Relaxed surfaces of TiGe2O6 (Pbcn)

Miller indices refer to the conventional cell with roughly a = 13.2 Å, b = 5.4 Å, c = 4.8 Å. A slab's termination, or an adsorbate's site, needn't be the most stable one. Unless it was free, the lattice is the bulk crystal's, which may come from another functional.

A (311) slab (24 Ge, 72 O and 12 Ti atoms), relaxed in r2SCAN:
108
Lattice="7.2152 0 0 2.4418 17.0343 0 0 0 22.7054" pbc="T T F"
O 1.374 0.801 7.375
O 4.631 6.429 7.46
O 7.801 12.069 7.536
O 2.386 3.154 7.732
O 1.863 5.751 7.71
O 5.658 8.773 7.732
O 8.825 14.458 7.754
O 8.279 16.995 7.767
O 5.116 11.447 7.859
O 6.961 2.924 8.209
Ti 2.812 1.521 8.348
Ge 1.109 4.269 8.337
O 2.904 8.414 8.255
Ge 6.019 7.13 8.418
Ti 4.403 9.891 8.362
O 6.123 14.041 8.351
Ge 7.49 15.465 8.357
O 5.804 16.393 8.376
Ti 7.205 0.866 8.48
O 6.631 5.269 8.502
Ge 3.213 6.575 8.508
O 2.586 10.944 8.487
Ge 1.967 12.819 8.457
Ge 6.481 12.216 8.722
Ti 1.442 9.512 8.937
Ge 5.516 3.851 8.993
Ge 4.666 15.07 8.969
O 4.599 2.217 9.126
O 7.626 7.807 9.065
O 3.643 13.465 9.121
O 3.205 16.118 9.333
O 3.995 4.784 9.374
O 7.06 10.483 9.482
O 1.806 1.519 9.823
O 4.997 7.204 9.898
O 8.133 12.859 9.929
O 1.419 4.18 10.143
O 7.777 15.551 10.161
O 2.532 6.501 10.302
O 4.556 9.859 10.276
O 6.477 0.866 10.414
O 5.633 12.217 10.481
O 6.031 3.548 10.703
O 1.989 9.258 10.674
O 5.111 14.822 10.716
Ge 5.071 1.892 11.01
Ge 3.08 4.754 10.978
Ti 8.275 7.473 11.045
Ti 9.483 16.173 10.994
Ge 6.186 10.463 11.085
Ge 4.189 13.196 11.074
O 3.805 0.529 11.225
O 7.015 6.087 11.223
O 2.963 11.791 11.27
O 3.475 2.978 11.435
O 6.638 8.681 11.482
O 2.633 14.24 11.48
Ge 2.249 1.572 11.631
Ge 7.467 4.305 11.62
Ti 5.379 7.295 11.661
Ge 3.358 10.015 11.728
Ge 8.582 12.877 11.696
Ti 6.612 15.63 11.711
O 4.449 5.51 12.032
O 7.622 11.22 12.002
O 3.769 16.981 11.99
O 0.806 2.552 12.225
O 7.176 13.903 12.291
O 1.882 4.91 12.429
O 3.906 8.268 12.403
O 8.318 16.252 12.545
O 5.019 10.589 12.562
O 5.52 1.91 12.776
O 1.441 7.565 12.808
O 4.632 13.25 12.883
O 6.593 4.285 13.223
O 2.443 9.985 13.332
O 5.675 15.685 13.372
O 2.795 1.303 13.585
O 6.027 6.961 13.641
O 1.84 12.551 13.579
Ge 8.137 10.917 13.712
Ge 4.214 16.733 13.737
Ti 4.996 5.257 13.768
Ge 7.173 2.553 13.984
Ge 4.471 1.949 14.248
O 3.852 3.825 14.218
Ge 3.225 8.193 14.198
O 7.023 9.5 14.204
Ti 6.448 13.903 14.225
Ti 2.035 4.878 14.343
Ge 7.634 7.638 14.287
O 3.076 15.41 14.33
Ge 8.605 16.338 14.348
O 0.315 0.728 14.354
Ge 5.329 10.5 14.368
Ti 3.627 13.248 14.357
O 3.534 6.355 14.451
O 6.692 11.845 14.497
O 1.322 3.321 14.847
O 7.817 14.808 14.938
O 4.828 0.311 14.951
O 7.995 5.995 14.974
O 4.575 9.018 14.996
O 4.052 11.615 14.974
O 5.853 2.7 15.17
O 1.807 8.34 15.246
O 5.064 13.968 15.33

A (311) slab with OH added as an adsorbate (24 Ge, 1 H, 73 O and 12 Ti atoms, net moment 1 μB), relaxed in r2SCAN with the first 63 atoms held:
110
Lattice="7.2152 0 0 2.4418 17.0343 0 0 0 22.7054" pbc="T T F"
O 1.374 0.801 6.125
O 4.631 6.429 6.21
O 7.801 12.069 6.286
O 2.386 3.154 6.482
O 1.863 5.751 6.46
O 5.658 8.773 6.482
O 8.825 14.458 6.504
O 8.279 16.995 6.517
O 5.116 11.447 6.609
O 6.961 2.924 6.959
O 2.904 8.414 7.005
Ti 2.812 1.521 7.098
Ge 1.109 4.269 7.087
Ti 4.403 9.891 7.112
O 6.123 14.041 7.101
Ge 7.49 15.465 7.107
O 5.804 16.393 7.126
Ti 7.205 0.866 7.23
Ge 6.019 7.13 7.168
O 2.586 10.944 7.237
Ge 1.967 12.819 7.207
O 6.631 5.269 7.252
Ge 3.213 6.575 7.258
Ge 6.481 12.216 7.472
Ge 5.516 3.851 7.743
Ti 1.442 9.512 7.687
Ge 4.666 15.07 7.719
O 7.626 7.807 7.815
O 4.599 2.217 7.876
O 3.643 13.465 7.871
O 3.995 4.784 8.124
O 3.205 16.118 8.083
O 7.06 10.483 8.232
O 1.806 1.519 8.573
O 4.997 7.204 8.648
O 8.133 12.859 8.679
O 1.419 4.18 8.893
O 7.777 15.551 8.911
O 4.556 9.859 9.026
O 2.532 6.501 9.052
O 6.477 0.866 9.164
O 5.633 12.217 9.231
O 1.989 9.258 9.424
O 6.031 3.548 9.453
O 5.111 14.822 9.466
Ge 3.08 4.754 9.728
Ti 9.483 16.173 9.744
Ge 5.071 1.892 9.76
Ti 8.275 7.473 9.795
Ge 6.186 10.463 9.835
Ge 4.189 13.196 9.824
O 3.805 0.529 9.975
O 7.015 6.087 9.973
O 2.963 11.791 10.02
O 3.475 2.978 10.185
O 6.638 8.681 10.232
O 2.633 14.24 10.23
Ge 2.249 1.572 10.381
Ge 7.467 4.305 10.37
Ti 5.379 7.295 10.411
Ge 8.582 12.877 10.446
Ge 3.358 10.015 10.478
Ti 6.612 15.63 10.461
O 4.443 5.521 10.783
O 7.625 11.212 10.754
O 3.772 16.986 10.808
O 0.786 2.565 10.949
O 7.187 13.892 11.044
O 1.878 4.907 11.193
O 3.909 8.266 11.155
O 5.017 10.586 11.314
O 8.289 16.277 11.281
O 5.505 1.939 11.537
O 1.434 7.568 11.56
O 4.638 13.244 11.628
O 6.553 4.264 12.001
O 2.445 9.983 12.085
O 5.706 15.666 12.088
O 2.807 1.376 12.267
O 1.827 12.553 12.341
O 6.028 6.965 12.398
Ti 4.998 5.333 12.511
Ge 8.13 10.921 12.468
Ge 7.145 2.495 12.665
Ge 4.301 16.746 12.719
Ge 4.359 2.036 12.932
O 0.267 0.716 13.046
O 3.872 3.858 13.041
Ge 7.647 7.669 13.048
Ge 3.226 8.222 12.951
O 7.025 9.497 12.958
Ti 6.442 13.936 12.951
O 3.024 15.343 13.012
Ge 8.669 16.321 13.044
Ti 2.009 4.875 13.109
Ge 5.308 10.537 13.126
Ti 3.611 13.286 13.085
O 3.521 6.374 13.2
O 6.684 11.845 13.249
O 1.26 3.317 13.557
O 7.983 6.009 13.726
O 4.582 9.035 13.746
O 4.031 11.641 13.728
O 7.748 14.907 13.709
O 4.952 0.453 13.763
O 5.819 2.534 13.951
O 1.818 8.349 14.012
O 5.06 13.991 14.07
O 4.863 16.908 14.401
H 5.127 16.047 14.751

A (311) slab with OH added as an adsorbate (24 Ge, 1 H, 73 O and 12 Ti atoms, net moment 1 μB), relaxed in r2SCAN with the first 63 atoms held:
110
Lattice="7.2152 0 0 2.4418 17.0343 0 0 0 22.7054" pbc="T T F"
O 1.374 0.801 6.125
O 4.631 6.429 6.21
O 7.801 12.069 6.286
O 2.386 3.154 6.482
O 1.863 5.751 6.46
O 5.658 8.773 6.482
O 8.825 14.458 6.504
O 8.279 16.995 6.517
O 5.116 11.447 6.609
O 6.961 2.924 6.959
O 2.904 8.414 7.005
Ti 2.812 1.521 7.098
Ge 1.109 4.269 7.087
Ti 4.403 9.891 7.112
O 6.123 14.041 7.101
Ge 7.49 15.465 7.107
O 5.804 16.393 7.126
Ti 7.205 0.866 7.23
Ge 6.019 7.13 7.168
O 2.586 10.944 7.237
Ge 1.967 12.819 7.207
O 6.631 5.269 7.252
Ge 3.213 6.575 7.258
Ge 6.481 12.216 7.472
Ge 5.516 3.851 7.743
Ti 1.442 9.512 7.687
Ge 4.666 15.07 7.719
O 7.626 7.807 7.815
O 4.599 2.217 7.876
O 3.643 13.465 7.871
O 3.995 4.784 8.124
O 3.205 16.118 8.083
O 7.06 10.483 8.232
O 1.806 1.519 8.573
O 4.997 7.204 8.648
O 8.133 12.859 8.679
O 1.419 4.18 8.893
O 7.777 15.551 8.911
O 4.556 9.859 9.026
O 2.532 6.501 9.052
O 6.477 0.866 9.164
O 5.633 12.217 9.231
O 1.989 9.258 9.424
O 6.031 3.548 9.453
O 5.111 14.822 9.466
Ge 3.08 4.754 9.728
Ti 9.483 16.173 9.744
Ge 5.071 1.892 9.76
Ti 8.275 7.473 9.795
Ge 6.186 10.463 9.835
Ge 4.189 13.196 9.824
O 3.805 0.529 9.975
O 7.015 6.087 9.973
O 2.963 11.791 10.02
O 3.475 2.978 10.185
O 6.638 8.681 10.232
O 2.633 14.24 10.23
Ge 2.249 1.572 10.381
Ge 7.467 4.305 10.37
Ti 5.379 7.295 10.411
Ge 8.582 12.877 10.446
Ge 3.358 10.015 10.478
Ti 6.612 15.63 10.461
O 3.771 16.966 10.732
O 4.433 5.571 10.768
O 7.622 11.243 10.759
O 0.799 2.525 10.952
O 7.184 13.923 11.054
O 1.861 4.882 11.186
O 3.907 8.313 11.157
O 5.025 10.618 11.312
O 8.312 16.277 11.302
O 5.507 1.907 11.541
O 1.462 7.579 11.564
O 4.638 13.271 11.637
O 6.584 4.233 11.987
O 2.438 10.018 12.085
O 5.693 15.714 12.148
O 2.764 1.288 12.321
O 1.842 12.583 12.343
O 6.071 7.008 12.39
Ge 8.136 10.938 12.469
Ge 4.203 16.706 12.471
Ge 7.179 2.554 12.671
Ti 5.086 5.357 12.792
Ge 4.355 2.039 12.918
Ge 3.212 8.204 12.925
O 3.817 3.774 12.984
Ge 7.658 7.655 13.04
O 7.023 9.534 12.962
Ti 6.45 13.914 12.996
O 0.313 0.724 13.088
Ti 2.071 4.856 13.073
Ge 5.337 10.492 13.11
Ti 3.628 13.237 13.107
O 3.071 15.406 13.081
Ge 8.624 16.362 13.084
O 3.488 6.372 13.173
O 6.697 11.88 13.252
O 1.275 3.313 13.605
O 8.075 6.011 13.739
O 4.563 9.025 13.737
O 4.069 11.624 13.728
O 7.787 14.9 13.717
O 4.908 0.464 13.751
O 5.839 2.507 13.982
O 1.805 8.38 13.997
O 5.068 13.986 14.085
O 5.722 5.143 14.455
H 6.683 5.302 14.561

A (311) slab with OH added as an adsorbate (24 Ge, 1 H, 73 O and 12 Ti atoms, net moment 1 μB), relaxed in r2SCAN with the first 63 atoms held:
110
Lattice="7.2152 0 0 2.4418 17.0343 0 0 0 22.7054" pbc="T T F"
O 1.374 0.801 6.125
O 4.631 6.429 6.21
O 7.801 12.069 6.286
O 2.386 3.154 6.482
O 1.863 5.751 6.46
O 5.658 8.773 6.482
O 8.825 14.458 6.504
O 8.279 16.995 6.517
O 5.116 11.447 6.609
O 6.961 2.924 6.959
O 2.904 8.414 7.005
Ti 2.812 1.521 7.098
Ge 1.109 4.269 7.087
Ti 4.403 9.891 7.112
O 6.123 14.041 7.101
Ge 7.49 15.465 7.107
O 5.804 16.393 7.126
Ti 7.205 0.866 7.23
Ge 6.019 7.13 7.168
O 2.586 10.944 7.237
Ge 1.967 12.819 7.207
O 6.631 5.269 7.252
Ge 3.213 6.575 7.258
Ge 6.481 12.216 7.472
Ge 5.516 3.851 7.743
Ti 1.442 9.512 7.687
Ge 4.666 15.07 7.719
O 7.626 7.807 7.815
O 4.599 2.217 7.876
O 3.643 13.465 7.871
O 3.995 4.784 8.124
O 3.205 16.118 8.083
O 7.06 10.483 8.232
O 1.806 1.519 8.573
O 4.997 7.204 8.648
O 8.133 12.859 8.679
O 1.419 4.18 8.893
O 7.777 15.551 8.911
O 4.556 9.859 9.026
O 2.532 6.501 9.052
O 6.477 0.866 9.164
O 5.633 12.217 9.231
O 1.989 9.258 9.424
O 6.031 3.548 9.453
O 5.111 14.822 9.466
Ge 3.08 4.754 9.728
Ti 9.483 16.173 9.744
Ge 5.071 1.892 9.76
Ti 8.275 7.473 9.795
Ge 6.186 10.463 9.835
Ge 4.189 13.196 9.824
O 3.805 0.529 9.975
O 7.015 6.087 9.973
O 2.963 11.791 10.02
O 3.475 2.978 10.185
O 6.638 8.681 10.232
O 2.633 14.24 10.23
Ge 2.249 1.572 10.381
Ge 7.467 4.305 10.37
Ti 5.379 7.295 10.411
Ge 8.582 12.877 10.446
Ge 3.358 10.015 10.478
Ti 6.612 15.63 10.461
O 3.77 16.945 10.708
O 4.433 5.53 10.768
O 7.625 11.221 10.753
O 0.764 2.531 10.917
O 7.179 13.902 11.043
O 3.909 8.279 11.147
O 1.869 4.894 11.187
O 5.022 10.593 11.313
O 8.322 16.248 11.294
O 5.44 1.911 11.615
O 1.44 7.567 11.558
O 4.644 13.252 11.632
O 6.532 4.258 11.98
O 2.445 9.985 12.085
O 2.777 1.266 12.23
O 5.716 15.699 12.157
O 1.847 12.551 12.332
O 6.033 6.974 12.39
Ti 4.975 5.315 12.505
Ge 8.139 10.919 12.464
Ge 4.237 16.725 12.454
Ge 7.031 2.461 12.59
Ge 3.214 8.209 12.944
O 7.023 9.502 12.95
O 0.335 0.688 13.049
O 3.876 3.897 13.023
Ge 7.642 7.636 13.043
Ti 6.46 13.894 12.979
Ti 2.012 4.843 13.099
Ge 5.338 10.489 13.117
Ti 3.641 13.233 13.109
O 3.124 15.374 13.061
Ge 8.699 16.283 13.067
O 3.512 6.389 13.177
O 6.7 11.845 13.248
Ge 4.222 1.978 13.291
O 1.21 3.289 13.471
O 7.987 5.982 13.72
O 4.574 9.015 13.743
O 4.063 11.604 13.726
O 7.834 14.813 13.682
O 5.066 0.343 13.826
O 5.864 2.464 14.012
O 1.798 8.346 14.003
O 5.083 13.95 14.084
H 2.374 2.274 14.575
O 3.235 1.871 14.759

A (311) slab with OH added as an adsorbate (24 Ge, 1 H, 73 O and 12 Ti atoms, net moment 1 μB), relaxed in r2SCAN with the first 63 atoms held:
110
Lattice="7.2152 0 0 2.4418 17.0343 0 0 0 22.7054" pbc="T T F"
O 1.374 0.801 6.125
O 4.631 6.429 6.21
O 7.801 12.069 6.286
O 2.386 3.154 6.482
O 1.863 5.751 6.46
O 5.658 8.773 6.482
O 8.825 14.458 6.504
O 8.279 16.995 6.517
O 5.116 11.447 6.609
O 6.961 2.924 6.959
O 2.904 8.414 7.005
Ti 2.812 1.521 7.098
Ge 1.109 4.269 7.087
Ti 4.403 9.891 7.112
O 6.123 14.041 7.101
Ge 7.49 15.465 7.107
O 5.804 16.393 7.126
Ti 7.205 0.866 7.23
Ge 6.019 7.13 7.168
O 2.586 10.944 7.237
Ge 1.967 12.819 7.207
O 6.631 5.269 7.252
Ge 3.213 6.575 7.258
Ge 6.481 12.216 7.472
Ge 5.516 3.851 7.743
Ti 1.442 9.512 7.687
Ge 4.666 15.07 7.719
O 7.626 7.807 7.815
O 4.599 2.217 7.876
O 3.643 13.465 7.871
O 3.995 4.784 8.124
O 3.205 16.118 8.083
O 7.06 10.483 8.232
O 1.806 1.519 8.573
O 4.997 7.204 8.648
O 8.133 12.859 8.679
O 1.419 4.18 8.893
O 7.777 15.551 8.911
O 4.556 9.859 9.026
O 2.532 6.501 9.052
O 6.477 0.866 9.164
O 5.633 12.217 9.231
O 1.989 9.258 9.424
O 6.031 3.548 9.453
O 5.111 14.822 9.466
Ge 3.08 4.754 9.728
Ti 9.483 16.173 9.744
Ge 5.071 1.892 9.76
Ti 8.275 7.473 9.795
Ge 6.186 10.463 9.835
Ge 4.189 13.196 9.824
O 3.805 0.529 9.975
O 7.015 6.087 9.973
O 2.963 11.791 10.02
O 3.475 2.978 10.185
O 6.638 8.681 10.232
O 2.633 14.24 10.23
Ge 2.249 1.572 10.381
Ge 7.467 4.305 10.37
Ti 5.379 7.295 10.411
Ge 8.582 12.877 10.446
Ge 3.358 10.015 10.478
Ti 6.612 15.63 10.461
O 7.614 11.198 10.74
O 3.76 17 10.726
O 4.449 5.5 10.779
O 0.799 2.549 10.958
O 7.18 13.934 10.986
O 3.9 8.234 11.141
O 1.878 4.892 11.195
O 5.014 10.553 11.313
O 8.305 16.302 11.288
O 5.511 1.923 11.536
O 1.433 7.542 11.564
O 4.636 13.28 11.678
O 6.568 4.234 12.013
O 2.441 9.949 12.084
O 5.654 15.748 12.134
O 2.778 1.318 12.325
O 1.821 12.521 12.268
O 6.032 6.926 12.393
Ti 4.998 5.325 12.505
Ge 8.134 10.927 12.455
Ge 4.164 16.69 12.464
Ge 7.182 2.5 12.684
Ge 4.368 2.016 12.918
Ge 3.216 8.209 12.937
Ti 6.204 13.827 12.871
O 3.886 3.811 13.035
O 7.043 9.466 12.953
O 0.32 0.723 13.085
Ti 2.013 4.878 13.11
Ge 7.649 7.658 13.052
Ge 5.338 10.46 13.118
O 3.035 15.404 13.066
Ge 8.595 16.247 13.067
O 3.51 6.327 13.192
O 6.671 11.804 13.224
Ti 3.449 13.129 13.461
O 1.281 3.309 13.594
O 7.652 14.853 13.612
O 7.976 5.988 13.726
O 4.622 8.93 13.707
O 4.941 0.44 13.774
O 4.077 11.482 13.805
O 5.832 2.489 13.967
O 1.827 8.306 14.021
O 5.038 13.939 14.138
H 8.712 13.839 14.71
O 2.297 13.296 14.828

A (311) slab (24 Ge, 72 O and 12 Ti atoms), relaxed in HSE06+D4 with the first 63 atoms held:
108
Lattice="7.2152 0 0 2.4418 17.0343 0 0 0 22.7054" pbc="T T F"
O 1.374 0.801 6.125
O 4.631 6.429 6.21
O 7.801 12.069 6.286
O 2.386 3.154 6.482
O 1.863 5.751 6.46
O 5.658 8.773 6.482
O 8.825 14.458 6.504
O 8.279 16.995 6.517
O 5.116 11.447 6.609
O 6.961 2.924 6.959
O 2.904 8.414 7.005
Ti 2.812 1.521 7.098
Ge 1.109 4.269 7.087
Ti 4.403 9.891 7.112
O 6.123 14.041 7.101
Ge 7.49 15.465 7.107
O 5.804 16.393 7.126
Ti 7.205 0.866 7.23
Ge 6.019 7.13 7.168
O 2.586 10.944 7.237
Ge 1.967 12.819 7.207
O 6.631 5.269 7.252
Ge 3.213 6.575 7.258
Ge 6.481 12.216 7.472
Ge 5.516 3.851 7.743
Ti 1.442 9.512 7.687
Ge 4.666 15.07 7.719
O 7.626 7.807 7.815
O 4.599 2.217 7.876
O 3.643 13.465 7.871
O 3.995 4.784 8.124
O 3.205 16.118 8.083
O 7.06 10.483 8.232
O 1.806 1.519 8.573
O 4.997 7.204 8.648
O 8.133 12.859 8.679
O 1.419 4.18 8.893
O 7.777 15.551 8.911
O 4.556 9.859 9.026
O 2.532 6.501 9.052
O 6.477 0.866 9.164
O 5.633 12.217 9.231
O 1.989 9.258 9.424
O 6.031 3.548 9.453
O 5.111 14.822 9.466
Ge 3.08 4.754 9.728
Ti 9.483 16.173 9.744
Ge 5.071 1.892 9.76
Ti 8.275 7.473 9.795
Ge 6.186 10.463 9.835
Ge 4.189 13.196 9.824
O 3.805 0.529 9.975
O 7.015 6.087 9.973
O 2.963 11.791 10.02
O 3.475 2.978 10.185
O 6.638 8.681 10.232
O 2.633 14.24 10.23
Ge 2.249 1.572 10.381
Ge 7.467 4.305 10.37
Ti 5.379 7.295 10.411
Ge 8.582 12.877 10.446
Ge 3.358 10.015 10.478
Ti 6.612 15.63 10.461
O 7.618 11.228 10.742
O 3.762 16.983 10.724
O 4.452 5.518 10.775
O 0.809 2.555 10.973
O 7.177 13.913 11.035
O 1.884 4.904 11.172
O 3.914 8.268 11.154
O 5.022 10.583 11.301
O 8.315 16.248 11.272
O 5.524 1.908 11.511
O 1.445 7.563 11.527
O 4.637 13.247 11.619
O 6.585 4.28 11.96
O 2.443 9.989 12.063
O 5.669 15.683 12.097
O 2.798 1.294 12.318
O 1.839 12.547 12.314
O 6.033 6.957 12.366
Ge 8.142 10.913 12.437
Ti 5.003 5.246 12.489
Ge 4.21 16.73 12.461
Ge 7.18 2.547 12.716
O 3.865 3.831 12.94
Ge 3.255 8.179 12.937
O 7.036 9.499 12.933
Ti 6.447 13.9 12.947
Ge 4.479 1.943 12.97
Ge 7.645 7.637 12.998
O 0.319 0.724 13.073
Ti 2.049 4.875 13.072
Ge 5.342 10.503 13.093
Ti 3.635 13.237 13.079
O 3.072 15.415 13.055
Ge 8.608 16.332 13.068
O 3.555 6.345 13.179
O 6.697 11.838 13.22
O 1.327 3.333 13.561
O 7.805 14.805 13.645
O 4.842 0.31 13.667
O 8.022 5.995 13.673
O 4.586 9.03 13.727
O 4.06 11.621 13.684
O 5.854 2.688 13.89
O 1.821 8.328 13.95
O 5.063 13.964 14.035

A (311) slab with OH added as an adsorbate (24 Ge, 1 H, 73 O and 12 Ti atoms, net moment 1 μB), relaxed in HSE06+D4 with the first 63 atoms held:
110
Lattice="7.2152 0 0 2.4418 17.0343 0 0 0 22.7054" pbc="T T F"
O 1.374 0.801 6.125
O 4.631 6.429 6.21
O 7.801 12.069 6.286
O 2.386 3.154 6.482
O 1.863 5.751 6.46
O 5.658 8.773 6.482
O 8.825 14.458 6.504
O 8.279 16.995 6.517
O 5.116 11.447 6.609
O 6.961 2.924 6.959
O 2.904 8.414 7.005
Ti 2.812 1.521 7.098
Ge 1.109 4.269 7.087
Ti 4.403 9.891 7.112
O 6.123 14.041 7.101
Ge 7.49 15.465 7.107
O 5.804 16.393 7.126
Ti 7.205 0.866 7.23
Ge 6.019 7.13 7.168
O 2.586 10.944 7.237
Ge 1.967 12.819 7.207
O 6.631 5.269 7.252
Ge 3.213 6.575 7.258
Ge 6.481 12.216 7.472
Ge 5.516 3.851 7.743
Ti 1.442 9.512 7.687
Ge 4.666 15.07 7.719
O 7.626 7.807 7.815
O 4.599 2.217 7.876
O 3.643 13.465 7.871
O 3.995 4.784 8.124
O 3.205 16.118 8.083
O 7.06 10.483 8.232
O 1.806 1.519 8.573
O 4.997 7.204 8.648
O 8.133 12.859 8.679
O 1.419 4.18 8.893
O 7.777 15.551 8.911
O 4.556 9.859 9.026
O 2.532 6.501 9.052
O 6.477 0.866 9.164
O 5.633 12.217 9.231
O 1.989 9.258 9.424
O 6.031 3.548 9.453
O 5.111 14.822 9.466
Ge 3.08 4.754 9.728
Ti 9.483 16.173 9.744
Ge 5.071 1.892 9.76
Ti 8.275 7.473 9.795
Ge 6.186 10.463 9.835
Ge 4.189 13.196 9.824
O 3.805 0.529 9.975
O 7.015 6.087 9.973
O 2.963 11.791 10.02
O 3.475 2.978 10.185
O 6.638 8.681 10.232
O 2.633 14.24 10.23
Ge 2.249 1.572 10.381
Ge 7.467 4.305 10.37
Ti 5.379 7.295 10.411
Ge 8.582 12.877 10.446
Ge 3.358 10.015 10.478
Ti 6.612 15.63 10.461
O 7.621 11.218 10.743
O 4.445 5.529 10.776
O 3.77 16.985 10.797
O 0.788 2.568 10.945
O 7.19 13.902 11.04
O 1.879 4.902 11.186
O 3.916 8.266 11.154
O 5.019 10.581 11.302
O 8.283 16.278 11.259
O 5.507 1.943 11.52
O 1.437 7.565 11.53
O 4.645 13.243 11.614
O 6.541 4.257 11.988
O 2.445 9.985 12.067
O 5.707 15.665 12.066
O 2.808 1.376 12.248
O 1.826 12.548 12.324
O 6.031 6.956 12.372
Ge 8.136 10.914 12.442
Ti 5.004 5.328 12.484
Ge 7.142 2.485 12.643
Ge 4.293 16.738 12.695
Ge 4.35 2.051 12.893
Ge 3.256 8.21 12.938
O 7.041 9.492 12.935
Ti 6.444 13.94 12.925
O 0.265 0.71 13.006
O 3.874 3.864 13.011
Ge 7.657 7.672 13.009
O 3.02 15.338 12.975
Ge 8.677 16.319 13.012
Ti 2.014 4.869 13.087
Ge 5.317 10.547 13.101
Ti 3.619 13.281 13.054
O 3.541 6.366 13.178
O 6.69 11.835 13.223
O 1.25 3.33 13.521
O 4.971 0.468 13.726
O 8.004 6.012 13.676
O 4.595 9.05 13.725
O 4.036 11.652 13.688
O 7.738 14.916 13.666
O 5.808 2.496 13.922
O 1.834 8.337 13.968
O 5.062 13.99 14.023
O 4.832 16.893 14.373
H 5.111 16.036 14.711
